Relaxed crystal structures

ZrSnTe4 (Cmc21), relaxed in r2SCAN+rVV10:
{"group": "Cmc2_1", "cell": {"a": 4.075, "b": 16.439, "c": 11.46}, "sites": [["Zr", "4a", 0, 0.1497, 0], ["Sn", "4a", 0, 0.2754, 0.1899], ["Te", "4a", 0, 0.1099, 0.7364], ["Te", "4a", 0, 0.2256, 0.4306], ["Te", "4a", 0, 0.4, 0.6811], ["Te", "4a", 0, 0.4821, 0.4737]]}

ScNbNi2Sn2 (R3m), relaxed in r2SCAN+rVV10:
{"group": "R3m", "cell": {"a": 4.241, "c": 20.862}, "sites": [["Sc", "3a", 0, 0, 0], ["Nb", "3a", 0, 0, 0.4977], ["Ni", "3a", 0, 0, 0.3786], ["Ni", "3a", 0, 0, 0.8704], ["Sn", "3a", 0, 0, 0.2493], ["Sn", "3a", 0, 0, 0.7491]]}

ScNbNi2Sn2 (I-42d), relaxed in r2SCAN+rVV10:
{"group": "I-42d", "cell": {"a": 5.999, "c": 12.024}, "sites": [["Sc", "4a", 0, 0, 0], ["Nb", "4b", 0, 0, 0.5], ["Ni", "8d", 0.2671, 0.25, 0.125], ["Sn", "8c", 0, 0, 0.2472]]}
